Relaxed structures: Fm-3m Na2Se(110) on Fd-3m Si(100)

4 cells of Na2Se(110) on 9 of Si(100), with [1-11] along [011]; the film is strained by +4.7% and −1.2% in the plane and −0.9% along its normal. The learned potential PET-MAD placed the film on the substrate, for up to three pairs of terminations. DFT then relaxed up to 6 Å on each side of the interface, with the rest of the substrate held and the rest of the film rigid, and the same atoms of each slab alone.

The interface (18 H, 64 Na, 32 Se and 153 Si atoms), relaxed in r2SCAN+rVV10:
267
Lattice="-11.5209 0 0 -3.8403 -11.5209 0 0 0 56" pbc="T T F"
H -13.438 -9.861 7.215
H -9.598 -9.861 7.215
H -5.758 -9.861 7.215
H -13.438 -6.021 7.215
H -9.598 -6.021 7.215
H -5.758 -6.021 7.215
H -9.598 -2.181 7.215
H -5.758 -2.181 7.215
H -1.918 -2.181 7.215
H -13.447 -7.83 8.365
H -9.606 -7.83 8.365
H -5.766 -7.83 8.365
H -9.606 -3.99 8.365
H -5.766 -3.99 8.365
H -1.926 -3.99 8.365
H -9.606 -0.15 8.365
H -5.766 -0.15 8.365
H -1.926 -0.15 8.365
Si -13.441 -9.298 8.589
Si -9.601 -9.298 8.589
Si -5.761 -9.298 8.589
Si -9.601 -5.457 8.589
Si -5.761 -5.457 8.589
Si -1.92 -5.457 8.589
Si -9.601 -1.617 8.589
Si -5.761 -1.617 8.589
Si -1.92 -1.617 8.589
Si -11.522 -9.625 9.88
Si -7.682 -9.625 9.88
Si -3.842 -9.625 9.88
Si -11.522 -5.785 9.88
Si -7.682 -5.785 9.88
Si -3.842 -5.785 9.88
Si -11.522 -1.945 9.88
Si -7.682 -1.945 9.88
Si -3.842 -1.945 9.88
Si -11.521 -7.703 11.236
Si -7.68 -7.703 11.236
Si -3.84 -7.703 11.236
Si -11.521 -3.863 11.236
Si -7.68 -3.863 11.236
Si -3.84 -3.863 11.236
Si -11.521 -0.022 11.236
Si -7.68 -0.022 11.236
Si -3.84 -0.022 11.236
Si -13.441 -11.519 12.592
Si -9.601 -11.519 12.592
Si -5.761 -11.519 12.592
Si -13.441 -7.679 12.592
Si -9.601 -7.679 12.592
Si -5.761 -7.679 12.592
Si -9.601 -3.838 12.592
Si -5.761 -3.838 12.592
Si -1.921 -3.838 12.592
Si -13.441 -9.601 13.947
Si -9.601 -9.601 13.947
Si -5.76 -9.601 13.947
Si -9.601 -5.76 13.947
Si -5.76 -5.76 13.947
Si -1.92 -5.76 13.947
Si -9.601 -1.92 13.947
Si -5.76 -1.92 13.947
Si -1.92 -1.92 13.947
Si -11.521 -9.601 15.305
Si -7.681 -9.601 15.305
Si -3.84 -9.601 15.305
Si -11.521 -5.76 15.305
Si -7.681 -5.76 15.305
Si -3.84 -5.76 15.305
Si -11.521 -1.92 15.305
Si -7.681 -1.92 15.305
Si -3.84 -1.92 15.305
Si -11.521 -7.681 16.662
Si -7.681 -7.681 16.662
Si -3.84 -7.681 16.662
Si -11.521 -3.84 16.662
Si -7.681 -3.84 16.662
Si -3.84 -3.84 16.662
Si -7.681 0 16.662
Si -3.84 0 16.662
Si 0 0 16.662
Si -13.441 -7.681 18.02
Si -9.601 -7.681 18.02
Si -5.76 -7.681 18.02
Si -9.601 -3.84 18.02
Si -5.76 -3.84 18.02
Si -1.92 -3.84 18.02
Si -9.601 0 18.02
Si -5.76 0 18.02
Si -1.92 0 18.02
Si -13.441 -9.601 19.378
Si -9.601 -9.601 19.378
Si -5.76 -9.601 19.378
Si -9.601 -5.76 19.378
Si -5.76 -5.76 19.378
Si -1.92 -5.76 19.378
Si -9.601 -1.92 19.378
Si -5.76 -1.92 19.378
Si -1.92 -1.92 19.378
Si -11.521 -9.601 20.736
Si -7.681 -9.601 20.736
Si -3.84 -9.601 20.736
Si -11.521 -5.76 20.736
Si -7.681 -5.76 20.736
Si -3.84 -5.76 20.736
Si -11.521 -1.92 20.736
Si -7.681 -1.92 20.736
Si -3.84 -1.92 20.736
Si -11.521 -7.681 22.093
Si -7.681 -7.681 22.093
Si -3.84 -7.681 22.093
Si -11.521 -3.84 22.093
Si -7.681 -3.84 22.093
Si -3.84 -3.84 22.093
Si -7.681 0 22.093
Si -3.84 0 22.093
Si 0 0 22.093
Si -13.441 -7.681 23.451
Si -9.601 -7.681 23.451
Si -5.76 -7.681 23.451
Si -9.601 -3.84 23.451
Si -5.76 -3.84 23.451
Si -1.92 -3.84 23.451
Si -9.601 0 23.451
Si -5.76 0 23.451
Si -1.92 0 23.451
Si -13.441 -9.601 24.809
Si -9.601 -9.601 24.809
Si -5.76 -9.601 24.809
Si -9.601 -5.76 24.809
Si -5.76 -5.76 24.809
Si -1.92 -5.76 24.809
Si -9.601 -1.92 24.809
Si -5.76 -1.92 24.809
Si -1.92 -1.92 24.809
Si -7.672 -9.658 26.144
Si -7.689 -5.707 26.144
Si -11.519 -9.591 26.2
Si -3.853 -9.554 26.166
Si -11.508 -5.814 26.168
Si -3.842 -5.773 26.198
Si -3.856 -1.992 26.171
Si -11.52 -1.922 26.168
Si -7.667 -1.852 26.173
Si -7.68 -7.683 27.385
Si -3.89 -11.477 27.477
Si -11.469 -3.89 27.476
Si -7.691 -3.759 27.505
Si -3.834 -0.088 27.504
Si -11.53 -11.479 27.602
Si -11.498 -7.699 27.605
Si -3.869 -7.667 27.598
Si -3.838 -3.885 27.599
Si -13.534 -11.4 28.881
Si -9.48 -7.651 28.868
Si -5.878 -7.718 28.865
Si -1.832 -3.955 28.869
Si -9.582 -3.8 28.901
Si -5.817 -3.835 28.937
Si -1.94 -0.054 28.895
Si -5.71 -0.013 28.938
Si -13.45 -7.681 28.98
Si -8.761 -9.574 30.104
Si -6.289 -9.649 30.136
Si -6.587 -5.802 30.108
Si -1.236 -2.036 30.09
Si -10.28 -1.81 30.09
Si -9.067 -5.725 30.151
Si -13.842 -9.605 30.327
Si -13.064 -5.748 30.311
Si -5.734 -1.925 30.253
Na -11.778 -7.908 31.712
Na -3.392 -7.421 31.924
Na -4.555 -11.297 32.069
Na -10.795 -4.077 32.074
Se -1.837 -2.477 32.303
Se -9.667 -1.378 32.301
Se -9.485 -9.336 32.419
Se -5.817 -6.047 32.408
Na -4.565 -3.394 32.383
Na -6.936 -0.455 32.377
Na -6.683 -8.898 32.754
Na -8.611 -6.467 32.769
Na -14.167 -10.558 34.51
Na -12.687 -4.823 34.527
Se -13.436 -7.684 34.646
Na -8.583 -10.702 34.784
Se -5.617 -10.439 34.826
Se -9.725 -4.943 34.825
Na -6.748 -4.678 34.776
Na -8.697 -2.201 34.781
Se -5.754 -1.927 34.795
Na -2.808 -1.661 34.78
Na -10.65 -7.706 34.871
Na -4.696 -7.7 34.917
Na -12.493 -9.141 37.095
Se -9.597 -9.129 37.096
Na -6.698 -9.111 37.096
Na -8.653 -6.261 37.095
Se -5.756 -6.249 37.096
Na -2.858 -6.231 37.096
Na -10.539 -3.35 37.096
Na -4.812 -3.38 37.095
Se -1.916 -3.369 37.096
Se -9.597 -0.488 37.096
Na -6.698 -0.47 37.096
Na -0.972 -0.5 37.095
Na -14.379 -10.551 39.456
Na -8.653 -10.581 39.455
Se -5.756 -10.569 39.456
Se -13.437 -7.689 39.456
Na -10.539 -7.671 39.456
Na -4.812 -7.701 39.455
Na -12.493 -4.821 39.455
Se -9.597 -4.809 39.456
Na -6.698 -4.79 39.456
Na -8.653 -1.94 39.455
Se -5.756 -1.928 39.456
Na -2.858 -1.91 39.456
Na -12.493 -9.141 41.815
Se -9.597 -9.129 41.815
Na -6.698 -9.111 41.816
Na -8.653 -6.261 41.815
Se -5.756 -6.249 41.815
Na -2.858 -6.231 41.816
Na -10.539 -3.35 41.816
Na -4.812 -3.38 41.815
Se -1.916 -3.369 41.815
Se -9.597 -0.488 41.815
Na -6.698 -0.47 41.816
Na -0.972 -0.5 41.815
Na -14.379 -10.551 44.176
Na -8.653 -10.581 44.175
Se -5.756 -10.569 44.175
Se -13.437 -7.689 44.175
Na -10.539 -7.671 44.176
Na -4.812 -7.701 44.175
Na -12.493 -4.821 44.175
Se -9.597 -4.809 44.175
Na -6.698 -4.79 44.176
Na -8.653 -1.94 44.175
Se -5.756 -1.928 44.175
Na -2.858 -1.91 44.176
Na -12.488 -9.134 46.511
Na -6.701 -9.12 46.514
Na -8.648 -6.254 46.511
Na -2.861 -6.24 46.514
Na -10.541 -3.36 46.514
Na -4.808 -3.373 46.511
Na -6.701 -0.479 46.514
Na -0.967 -0.493 46.511
Se -9.595 -9.129 46.602
Se -5.754 -6.249 46.602
Se -1.914 -3.369 46.602
Se -9.595 -0.489 46.602
Na -8.578 -10.746 48.811
Se -5.748 -10.57 48.803
Na -14.442 -10.39 48.819
Na -4.738 -7.866 48.811
Se -13.429 -7.69 48.803
Na -10.602 -7.51 48.819
Na -12.418 -4.986 48.811
Se -9.589 -4.809 48.803
Na -6.761 -4.63 48.819
Na -8.578 -2.106 48.811
Se -5.748 -1.929 48.803
Na -2.921 -1.749 48.819

The strained slab of Fm-3m Na2Se(110) alone (64 Na and 32 Se atoms), relaxed in r2SCAN+rVV10:
96
Lattice="-11.5209 0 0 -3.8403 -11.5209 0 0 0 30.24" pbc="T T F"
Na -12.424 -9.307 6.943
Na -6.767 -8.95 6.937
Na -8.584 -6.427 6.943
Na -2.926 -6.07 6.937
Na -4.743 -3.546 6.943
Na -10.607 -3.19 6.937
Na -0.903 -0.666 6.943
Na -6.767 -0.31 6.937
Se -9.594 -9.131 6.952
Se -5.754 -6.251 6.952
Se -1.914 -3.371 6.952
Se -9.594 -0.491 6.952
Na -14.386 -10.561 9.24
Na -8.652 -10.576 9.243
Se -5.759 -10.57 9.154
Se -13.44 -7.69 9.154
Na -10.546 -7.681 9.24
Na -4.812 -7.696 9.243
Na -12.493 -4.815 9.243
Se -9.599 -4.81 9.154
Na -6.705 -4.8 9.24
Na -8.652 -1.935 9.243
Se -5.759 -1.93 9.154
Na -2.865 -1.92 9.24
Na -12.498 -9.143 11.579
Se -9.602 -9.131 11.579
Na -6.703 -9.113 11.58
Na -8.658 -6.263 11.579
Se -5.761 -6.251 11.579
Na -2.863 -6.233 11.58
Na -10.544 -3.352 11.58
Na -4.817 -3.382 11.579
Se -1.921 -3.371 11.579
Se -9.602 -0.49 11.579
Na -6.703 -0.472 11.58
Na -0.977 -0.502 11.579
Na -14.384 -10.553 13.94
Na -8.658 -10.583 13.939
Se -5.761 -10.571 13.939
Se -13.442 -7.691 13.939
Na -10.544 -7.673 13.94
Na -4.817 -7.703 13.939
Na -12.498 -4.823 13.939
Se -9.602 -4.811 13.939
Na -6.703 -4.792 13.94
Na -8.658 -1.942 13.939
Se -5.761 -1.93 13.939
Na -2.863 -1.912 13.94
Na -12.498 -9.143 16.299
Se -9.602 -9.131 16.299
Na -6.703 -9.113 16.3
Na -8.658 -6.263 16.299
Se -5.761 -6.251 16.299
Na -2.863 -6.233 16.3
Na -10.544 -3.352 16.3
Na -4.817 -3.382 16.299
Se -1.921 -3.371 16.299
Se -9.602 -0.49 16.299
Na -6.703 -0.472 16.3
Na -0.977 -0.502 16.299
Na -14.384 -10.553 18.66
Na -8.658 -10.583 18.659
Se -5.761 -10.571 18.659
Se -13.442 -7.691 18.659
Na -10.544 -7.673 18.66
Na -4.817 -7.703 18.659
Na -12.498 -4.823 18.659
Se -9.602 -4.811 18.659
Na -6.703 -4.792 18.66
Na -8.658 -1.942 18.659
Se -5.761 -1.93 18.659
Na -2.863 -1.912 18.66
Na -12.494 -9.136 20.995
Na -6.706 -9.122 20.998
Na -8.653 -6.256 20.995
Na -2.866 -6.242 20.998
Na -10.546 -3.362 20.998
Na -4.813 -3.375 20.995
Na -6.706 -0.482 20.998
Na -0.973 -0.495 20.995
Se -9.6 -9.131 21.086
Se -5.759 -6.251 21.086
Se -1.919 -3.371 21.086
Se -9.6 -0.491 21.086
Na -8.583 -10.748 23.295
Se -5.753 -10.572 23.287
Na -14.447 -10.392 23.303
Na -4.743 -7.868 23.295
Se -13.434 -7.692 23.287
Na -10.607 -7.512 23.303
Na -12.424 -4.988 23.295
Se -9.594 -4.811 23.287
Na -6.766 -4.631 23.303
Na -8.583 -2.108 23.295
Se -5.753 -1.931 23.287
Na -2.926 -1.751 23.303
